Relaxed crystal structures

Cr2S3 (R-3c), relaxed in HSE06:
{"group": "R-3c", "cell": {"a": 6.039, "c": 16.214}, "sites": [["Cr", "12c", 0, 0, 0.3465], ["S", "18e", 0.3052, 0, 0.25]]}

MnCr3O6 (Ibca), relaxed in r2SCAN:
{"group": "Ibca", "cell": {"a": 9.361, "b": 9.271, "c": 9.262}, "sites": [["Cr", "8a", 0, 0, 0], ["Mn", "8c", 0.2787, 0, 0.25], ["Cr", "8d", 0.25, 0.2924, 0], ["Cr", "8e", 0, 0.25, 0.2921], ["O", "16f", 0.1311, 0.1429, 0.9189], ["O", "16f", 0.1325, 0.9096, 0.1414], ["O", "16f", 0.9038, 0.1361, 0.1392]]}

MnCrO3 (Ibca), relaxed in r2SCAN:
{"group": "Ibca", "cell": {"a": 9.498, "b": 9.181, "c": 9.291}, "sites": [["Mn", "8a", 0, 0, 0], ["Mn", "8c", 0.2756, 0, 0.25], ["Cr", "8d", 0.25, 0.2874, 0], ["Cr", "8e", 0, 0.25, 0.296], ["O", "16f", 0.1291, 0.137, 0.923], ["O", "16f", 0.1321, 0.9098, 0.1385], ["O", "16f", 0.8931, 0.1478, 0.1476]]}

MnCr2Se4 (Fd-3m), relaxed in HSE06:
{"group": "Fd-3m", "origin": 2, "cell": {"a": 10.687}, "sites": [["Mn", "8a", 0.125, 0.125, 0.125], ["Cr", "16d", 0.5, 0.5, 0.5], ["Se", "32e", 0.2618, 0.2618, 0.2618]]}
